Relaxed crystal structures

Mn3Fe2Si3 (P63/mcm), relaxed in PBE:
{"group": "P6_3/mcm", "cell": {"a": 6.752, "c": 4.682}, "sites": [["Fe", "4d", "1/3", "2/3", 0], ["Mn", "6g", 0.2323, 0, 0.25], ["Si", "6g", 0.5996, 0, 0.25]]}

Nb2FeSi2 (P4/mbm), relaxed in r2SCAN:
{"group": "P4/mbm", "cell": {"a": 6.42, "c": 3.573}, "sites": [["Fe", "2a", 0, 0, 0], ["Nb", "4h", 0.1719, 0.6719, 0.5], ["Si", "4g", 0.3698, 0.8698, 0]]}

V2FeSi2 (P4/mbm), relaxed in r2SCAN:
{"group": "P4/mbm", "cell": {"a": 6.197, "c": 3.305}, "sites": [["Fe", "2a", 0, 0, 0], ["V", "4h", 0.1688, 0.6688, 0.5], ["Si", "4g", 0.3673, 0.8673, 0]]}

Mo2FeSi2 (P4/mbm), relaxed in r2SCAN:
{"group": "P4/mbm", "cell": {"a": 6.323, "c": 3.41}, "sites": [["Fe", "2a", 0, 0, 0], ["Mo", "4h", 0.168, 0.668, 0.5], ["Si", "4g", 0.3666, 0.8666, 0]]}

FeNiAs2 (Pmn21), relaxed in r2SCAN:
{"group": "Pmn2_1", "cell": {"a": 3.464, "b": 5.315, "c": 6.141}, "sites": [["Fe", "2a", 0, 0.7556, 0.225], ["Ni", "2a", 0, 0.2545, 0.2938], ["As", "2a", 0, 0.9609, 0.5864], ["As", "2a", 0, 0.4675, 0.9305]]}

FeNiSb2 (Pnnm), relaxed in r2SCAN:
{"group": "Pnnm", "cell": {"a": 5.045, "b": 7.086, "c": 4.058}, "sites": [["Fe", "2a", 0, 0, 0], ["Ni", "2d", 0, 0.5, 0.5], ["Sb", "4g", 0.2389, 0.3344, 0]]}

Ti2FeSi2 (P4/mbm), relaxed in r2SCAN:
{"group": "P4/mbm", "cell": {"a": 6.158, "c": 3.69}, "sites": [["Fe", "2a", 0, 0, 0], ["Ti", "4h", 0.1704, 0.6704, 0.5], ["Si", "4g", 0.3659, 0.8659, 0]]}
